Relaxed structures from a DFT study of a stack of SiO2 on the polar faces of 4H-SiC (model 3)

They can include metastable forms and reference structures, such as a clean host or a free molecule. Learned potentials proposed many of the starting structures, and made any amorphous part.

A periodic cell (C91H8O62Si119), relaxed in r2SCAN:
280
Lattice="11.0972 0 0 -0.4268 11.089 0 -0.2774 0.1456 26.3739" pbc="T T T"
C 4.121 4.499 0.596
C 3.271 7.487 0.58
C 0.036 0.055 0.739
C 8.03 0.791 0.662
C 5.027 1.528 0.689
C 1.957 2.186 0.743
C 10.127 3.014 0.719
C 7.133 3.767 0.668
C 1.152 5.223 0.735
C 6.31 6.711 0.75
C 5.506 9.648 0.667
C 9.295 5.969 0.783
C 0.331 8.175 0.782
C 8.508 8.986 0.811
C 2.413 10.412 0.832
Si 3.714 2.754 1.225
Si 9.77 1.265 1.265
Si 6.736 2.03 1.3
Si 0.724 3.5 1.326
Si 8.847 4.245 1.312
Si 5.848 4.984 1.295
Si 2.863 5.742 1.256
Si 8.027 7.206 1.334
Si 5.01 7.943 1.291
Si 4.187 10.887 1.273
Si -0.107 6.458 1.358
Si 2.026 8.66 1.365
Si 10.227 9.448 1.397
Si 7.171 10.187 1.36
Si 1.623 0.546 1.611
C 9.728 1.277 3.192
C 6.725 2.023 3.19
C 3.721 2.762 3.156
C 0.745 3.5 3.22
C 8.853 4.238 3.207
C 5.857 4.982 3.186
C 2.882 5.731 3.169
C -0.099 6.46 3.243
C 8.014 7.218 3.221
C 5.007 7.942 3.189
C 7.163 10.164 3.232
C 4.167 10.889 3.19
C 2.038 8.667 3.253
C 10.175 9.427 3.275
C 1.612 0.544 3.401
Si 6.299 0.299 3.841
Si 8.438 2.51 3.829
Si 5.435 3.257 3.811
Si 2.457 4.002 3.82
Si 7.575 5.476 3.829
Si 4.582 6.216 3.823
Si 6.721 8.433 3.841
Si 3.342 1.049 3.877
Si 0.309 1.794 3.898
Si 10.564 4.737 3.852
Si 1.609 6.945 3.864
Si 9.724 7.697 3.871
Si 3.741 9.17 3.853
Si 0.766 9.887 3.938
Si 8.878 10.654 3.865
C 6.3 0.294 5.735
C 8.436 2.512 5.729
C 5.442 3.256 5.713
C 2.461 4 5.726
C 10.571 4.74 5.748
C 7.577 5.476 5.727
C 4.586 6.217 5.722
C 6.721 8.428 5.736
C 3.739 9.174 5.75
C 3.328 1.045 5.765
C 0.32 1.788 5.779
C 1.611 6.951 5.758
C 9.719 7.695 5.763
C 0.76 9.901 5.812
C 8.868 10.648 5.758
Si 6.723 2.022 6.346
Si 5.865 4.984 6.344
Si 1.61 0.553 6.4
Si 9.712 1.285 6.379
Si 3.741 2.774 6.364
Si 0.757 3.514 6.38
Si 8.863 4.243 6.353
Si 2.887 5.721 6.37
Si -0.096 6.465 6.385
Si 8.007 7.2 6.364
Si 5.013 7.936 6.367
Si 2.04 8.669 6.406
Si 10.143 9.415 6.408
Si 7.156 10.149 6.366
Si 4.171 10.894 6.379
C 6.721 2.018 8.229
C 3.734 2.772 8.248
C 8.871 4.248 8.236
C 5.863 4.985 8.232
C 8.013 7.202 8.249
C 1.605 0.554 8.295
C 9.716 1.28 8.256
C 0.761 3.513 8.271
C 2.883 5.724 8.263
C -0.091 6.474 8.276
C 5.01 7.933 8.257
C 2.035 8.674 8.296
C 10.145 9.419 8.3
C 7.157 10.14 8.255
C 4.162 10.891 8.262
Si 7.155 3.753 8.835
Si 10.989 0.057 8.93
Si 8.008 0.782 8.862
Si 5.003 1.536 8.871
Si 2.04 2.283 8.917
Si 10.146 3.003 8.874
Si 4.153 4.489 8.886
Si 1.18 5.239 8.912
Si 9.299 5.979 8.881
Si 6.308 6.712 8.868
Si 3.306 7.438 8.921
Si 0.329 8.195 8.944
Si 8.443 8.915 8.919
Si 5.444 9.657 8.884
Si 2.457 10.402 8.916
C 8.001 0.77 10.735
C 7.16 3.755 10.699
C 6.316 6.715 10.747
C 10.982 0.065 10.842
C 4.993 1.535 10.755
C 2.043 2.289 10.827
C 10.147 2.993 10.755
C 4.144 4.49 10.781
C 1.175 5.242 10.813
C 9.316 5.983 10.767
C 3.297 7.434 10.832
C 8.453 8.905 10.835
C 5.441 9.65 10.77
C 2.453 10.407 10.811
C 0.335 8.21 10.866
Si 6.72 2.022 11.286
Si 8.878 4.247 11.313
Si 5.873 4.986 11.31
Si 1.605 0.56 11.442
Si 9.665 1.293 11.428
Si 0.738 3.516 11.414
Si 8.022 7.159 11.439
Si 5.022 7.92 11.394
Si 7.152 10.138 11.39
Si 4.17 10.892 11.393
Si 3.759 2.78 11.469
Si 2.871 5.703 11.477
Si -0.088 6.479 11.466
Si 2.048 8.698 11.494
Si 10.148 9.438 11.518
C 6.715 2.002 13.097
C 8.904 4.258 13.136
C 5.855 4.991 13.127
C 1.605 0.593 13.325
C 0.708 3.522 13.296
C 5.027 7.886 13.268
C 7.138 10.114 13.266
C 4.189 10.888 13.277
C 9.612 1.303 13.355
C 2.864 5.681 13.439
C -0.064 6.491 13.388
C 8.026 7.115 13.368
C 2.08 8.726 13.432
C 3.791 2.786 13.451
C 10.153 9.465 13.483
Si 6.321 0.338 13.776
Si 0.238 1.799 13.846
Si 6.739 8.357 13.85
Si 3.36 1.029 13.921
Si 8.283 2.658 13.864
Si 5.646 3.305 13.895
Si 10.512 4.763 13.89
Si 7.535 5.27 13.887
Si 4.632 6.144 13.868
Si 2.387 3.919 14.046
Si 1.65 7 14.039
Si 9.714 7.688 14.021
Si 3.853 9.166 13.967
Si 8.776 10.665 14.003
Si 0.806 9.998 14.072
C 7.163 3.733 15.114
O 6.441 0.558 15.393
O 3.423 0.85 15.545
O 0.091 1.869 15.46
O 10.207 4.829 15.522
O 4.853 5.944 15.48
H 9.701 7.654 15.505
O 6.7 8.257 15.477
O 4.221 9.149 15.602
O 8.454 10.682 15.639
O 2.049 3.642 15.681
O 1.774 7.2 15.677
O 1.015 10.247 15.72
H 7.169 3.727 16.2
Si 1.013 2.65 16.527
Si 5.543 8.75 16.5
Si 7.105 11.106 16.458
Si 2.401 0.171 16.599
Si 10.51 4.883 17.108
Si 4.708 6.048 17.077
Si 1.864 6.755 17.232
O 1.705 1.449 17.344
O 6.294 9.955 17.287
O 7.906 1.206 17.467
O 0.002 3.431 17.52
O 0.584 5.877 17.505
O 3.174 5.865 17.493
O 5.202 7.537 17.514
O 5.515 4.865 17.802
O 2.731 10.533 17.813
O 9.318 5.491 18.029
O 1.834 7.854 18.419
Si 7.605 1.668 18.964
O 7.043 3.181 19.015
Si 5.729 4.103 19.209
Si 9.63 6.267 19.448
O 10.513 7.646 19.426
Si 2.589 10.53 19.427
O 4.471 3.171 19.628
O 6.533 0.68 19.692
Si 0.915 8.219 19.717
O 9.001 1.607 19.784
O 1.163 9.83 19.835
O 3.841 9.614 19.92
O 8.182 6.675 20.02
O 3.073 0.936 20.065
O 5.983 5.217 20.35
O 10.428 5.169 20.354
O 5.887 7.872 20.511
Si 3.853 2.179 20.763
Si 6.776 6.553 20.794
Si 4.784 8.933 21.044
O 1.364 7.622 21.167
Si 6.284 0.6 21.306
Si 9.057 1.69 21.391
O 5.033 1.546 21.678
O 2.925 3.048 21.754
O 9.415 3.189 21.834
Si 10.36 4.493 21.82
O 5.585 10.159 21.759
O 10.133 0.659 22.002
O 7.61 1.232 21.987
O 3.821 8.124 22.049
O 2.797 5.696 22.091
Si 2.472 7.273 22.297
O 0.697 4.138 22.447
O 7.108 6.39 22.375
Si 2.299 4.251 22.625
O 9.649 5.57 22.772
O 8.738 9.638 23.251
Si 8.261 6 23.43
Si 9.503 11.057 23.442
O 2.015 7.597 23.856
O -0.125 11.016 24.11
O 2.71 4.187 24.207
O 8.669 7.28 24.309
Si 8.058 8.742 24.417
O 9.033 0.835 24.461
O 7.78 4.907 24.491
O 6.451 8.618 24.517
O 5.285 4.141 24.6
O 7.14 2.43 24.657
O 3.959 9.115 24.679
O 5.962 11.104 24.657
O 4.078 6.41 24.751
Si 3.167 7.735 25.045
Si 3.92 4.826 25.103
Si 7.594 0.993 25.184
Si 6.762 3.88 25.189
Si 5.385 9.676 25.185
Si 0.823 0.392 25.557
O 1.363 1.967 25.695
O 8.54 9.442 25.785
O 1.746 10.548 25.781
H 4.757 1.656 25.964
H 9.883 3.184 25.994
H 0.821 5.363 26.009
H 6.051 6.856 26.029
H 9.054 6.129 26.069
H 0.053 8.332 26.058

A periodic cell (C91H8O62Si119), relaxed in HSE06:
280
Lattice="11.0972 0 0 -0.4268 11.089 0 -0.2774 0.1456 26.3739" pbc="T T T"
C 4.114 4.495 0.612
C 3.269 7.485 0.593
C 8.028 0.79 0.68
C 5.024 1.527 0.709
C 10.125 3.014 0.739
C 7.129 3.766 0.684
C 5.504 9.646 0.687
C 0.034 0.056 0.757
C 1.952 2.183 0.755
C 1.149 5.222 0.753
C 9.291 5.97 0.799
C 6.307 6.711 0.769
C 0.329 8.174 0.8
C 8.508 8.981 0.821
C 2.407 10.413 0.839
Si 3.708 2.752 1.245
Si 9.767 1.265 1.284
Si 6.732 2.028 1.317
Si 0.722 3.498 1.347
Si 8.843 4.244 1.329
Si 5.842 4.982 1.31
Si 2.86 5.741 1.272
Si 5.006 7.942 1.308
Si 4.182 10.886 1.29
Si -0.11 6.457 1.375
Si 8.024 7.206 1.355
Si 2.025 8.66 1.379
Si 10.225 9.447 1.415
Si 7.172 10.183 1.374
Si 1.621 0.545 1.629
C 9.726 1.276 3.205
C 6.724 2.022 3.204
C 3.718 2.761 3.17
C 0.743 3.499 3.236
C 8.85 4.237 3.221
C 5.854 4.98 3.198
C 2.881 5.731 3.182
C 8.012 7.217 3.237
C 5.005 7.942 3.203
C 7.163 10.163 3.244
C 4.165 10.888 3.202
C -0.101 6.46 3.257
C 2.037 8.667 3.264
C 10.174 9.427 3.289
C 1.611 0.544 3.418
Si 6.297 0.298 3.85
Si 8.436 2.509 3.84
Si 5.433 3.256 3.822
Si 2.455 4.002 3.831
Si 7.572 5.475 3.84
Si 4.58 6.216 3.834
Si 3.341 1.048 3.889
Si 0.307 1.794 3.91
Si 10.561 4.736 3.864
Si 1.607 6.944 3.873
Si 9.722 7.697 3.883
Si 6.719 8.432 3.851
Si 3.739 9.169 3.864
Si 0.765 9.886 3.949
Si 8.876 10.653 3.876
C 6.299 0.294 5.741
C 8.435 2.512 5.736
C 5.44 3.256 5.719
C 2.461 4.001 5.733
C 7.575 5.475 5.734
C 4.585 6.216 5.729
C 6.719 8.428 5.743
C 3.328 1.045 5.773
C 0.319 1.788 5.788
C 10.57 4.74 5.755
C 1.61 6.951 5.764
C 9.718 7.695 5.771
C 3.738 9.173 5.757
C 0.76 9.901 5.82
C 8.867 10.647 5.766
Si 6.722 2.022 6.348
Si 5.864 4.984 6.348
Si 1.61 0.553 6.405
Si 9.711 1.284 6.383
Si 3.74 2.774 6.368
Si 0.756 3.514 6.385
Si 8.862 4.243 6.356
Si 2.886 5.721 6.375
Si -0.097 6.465 6.388
Si 8.006 7.2 6.367
Si 5.012 7.936 6.371
Si 2.04 8.669 6.41
Si 10.142 9.415 6.413
Si 7.155 10.148 6.37
Si 4.17 10.894 6.383
C 6.72 2.018 8.229
C 3.733 2.772 8.248
C 8.871 4.248 8.235
C 5.862 4.985 8.232
C 8.013 7.203 8.248
C 1.605 0.554 8.297
C 9.716 1.28 8.257
C 0.762 3.514 8.272
C 2.882 5.724 8.264
C -0.09 6.475 8.277
C 5.009 7.933 8.258
C 2.035 8.675 8.298
C 10.145 9.419 8.301
C 7.156 10.139 8.255
C 4.162 10.891 8.263
Si 7.156 3.753 8.83
Si 10.989 0.058 8.929
Si 8.008 0.781 8.858
Si 5.003 1.536 8.868
Si 2.04 2.283 8.917
Si 10.146 3.003 8.871
Si 4.152 4.489 8.885
Si 1.18 5.239 8.91
Si 9.299 5.979 8.877
Si 6.308 6.712 8.863
Si 3.306 7.438 8.92
Si 0.329 8.196 8.944
Si 8.443 8.915 8.918
Si 5.444 9.657 8.881
Si 2.457 10.402 8.915
C 8.002 0.769 10.728
C 4.992 1.535 10.749
C 10.148 2.993 10.748
C 7.161 3.755 10.691
C 6.317 6.716 10.738
C -0.115 0.067 10.837
C 2.045 2.29 10.823
C 4.143 4.49 10.775
C 1.175 5.244 10.807
C 9.318 5.984 10.759
C 3.297 7.434 10.828
C 8.455 8.905 10.829
C 5.442 9.65 10.764
C 2.454 10.407 10.808
C 0.336 8.212 10.862
Si 6.721 2.022 11.272
Si 8.88 4.248 11.3
Si 5.873 4.986 11.295
Si 1.605 0.561 11.433
Si 9.665 1.294 11.421
Si 0.738 3.518 11.405
Si 8.023 7.158 11.429
Si 5.023 7.919 11.383
Si 7.154 10.139 11.379
Si 4.171 10.893 11.385
Si 3.76 2.78 11.464
Si 2.871 5.704 11.471
Si -0.087 6.48 11.458
Si 2.05 8.699 11.489
Si 10.149 9.439 11.51
C 6.715 2.001 13.079
C 8.908 4.26 13.12
C 5.856 4.992 13.109
C 1.606 0.597 13.315
C 9.609 1.307 13.344
C 0.708 3.526 13.284
C 5.029 7.885 13.255
C 7.141 10.113 13.252
C 4.192 10.888 13.268
C 3.796 2.788 13.441
C 2.864 5.682 13.429
C -0.061 6.495 13.376
C 8.028 7.109 13.352
C 2.083 8.729 13.423
C 10.155 9.467 13.468
Si 6.326 0.338 13.762
Si 0.238 1.803 13.831
Si 8.281 2.661 13.843
Si 6.742 8.355 13.83
Si 3.361 1.03 13.91
Si 5.65 3.306 13.873
Si 10.513 4.768 13.88
Si 7.536 5.268 13.864
Si 4.633 6.143 13.853
Si 2.388 3.919 14.03
Si 1.65 7.004 14.03
Si 9.714 7.689 14.003
Si 3.859 9.166 13.954
Si 8.778 10.667 13.987
Si 0.808 10.001 14.06
C 7.163 3.735 15.086
O 6.457 0.562 15.376
O 0.088 1.877 15.442
O 3.421 0.848 15.532
O 10.208 4.843 15.511
O 4.857 5.937 15.462
H 9.695 7.66 15.485
O 6.713 8.252 15.453
O 4.237 9.143 15.583
O 8.461 10.68 15.62
O 2.048 3.641 15.661
O 1.768 7.205 15.667
O 1.013 10.255 15.704
H 7.166 3.729 16.17
Si 7.114 11.101 16.439
Si 1.011 2.657 16.505
Si 5.559 8.741 16.476
Si 2.395 0.178 16.585
Si 10.516 4.893 17.095
Si 4.714 6.046 17.057
Si 1.865 6.766 17.221
O 1.701 1.458 17.322
O 6.306 9.947 17.26
O 7.915 1.191 17.457
O 0.003 3.439 17.498
O 0.595 5.877 17.494
O 3.18 5.886 17.476
O 5.224 7.528 17.488
O 5.505 4.855 17.785
O 2.714 10.544 17.808
O 9.333 5.502 18.025
O 1.829 7.856 18.415
Si 7.609 1.659 18.949
O 7.041 3.17 18.988
Si 5.734 4.098 19.19
Si 9.63 6.28 19.444
O 10.52 7.652 19.429
Si 2.585 10.539 19.42
O 4.478 3.174 19.625
O 6.535 0.681 19.678
Si 0.92 8.223 19.717
O 9.001 1.593 19.773
O 1.166 9.832 19.835
O 3.837 9.625 19.913
O 8.181 6.701 19.996
O 3.068 0.945 20.058
O 6.004 5.216 20.32
O 10.407 5.186 20.367
O 5.876 7.866 20.508
Si 3.853 2.184 20.755
Si 6.78 6.556 20.775
Si 4.781 8.939 21.031
O 1.371 7.629 21.167
Si 6.285 0.602 21.288
Si 9.061 1.675 21.379
O 5.031 1.541 21.662
O 2.936 3.06 21.748
O 5.592 10.161 21.737
O 9.444 3.166 21.811
Si 10.362 4.486 21.819
O 10.118 0.638 22.008
O 7.606 1.24 21.969
O 3.817 8.142 22.043
O 2.802 5.708 22.096
Si 2.478 7.284 22.298
O 0.707 4.148 22.429
O 7.12 6.375 22.35
Si 2.306 4.26 22.619
O 9.638 5.525 22.799
O 8.762 9.625 23.279
Si 8.249 5.986 23.427
Si 9.501 11.055 23.456
O 2.03 7.601 23.86
O -0.128 11.045 24.127
O 2.708 4.191 24.203
O 8.66 7.268 24.299
Si 8.068 8.733 24.435
O 9.017 0.818 24.472
O 7.741 4.918 24.497
O 6.462 8.63 24.539
O 5.268 4.115 24.625
O 7.146 2.432 24.677
O 3.97 9.104 24.699
O 5.951 11.108 24.686
O 4.077 6.398 24.771
Si 3.91 4.817 25.116
Si 3.174 7.728 25.057
Si 7.587 0.992 25.203
Si 6.75 3.876 25.206
Si 5.389 9.675 25.208
Si 0.82 0.401 25.578
O 1.362 1.971 25.73
O 8.552 9.409 25.812
O 1.741 10.559 25.806
H 4.753 1.655 25.985
H 9.882 3.182 26.016
H 0.817 5.359 26.03
H 6.048 6.858 26.049
H 9.044 6.134 26.084
H 0.05 8.331 26.077
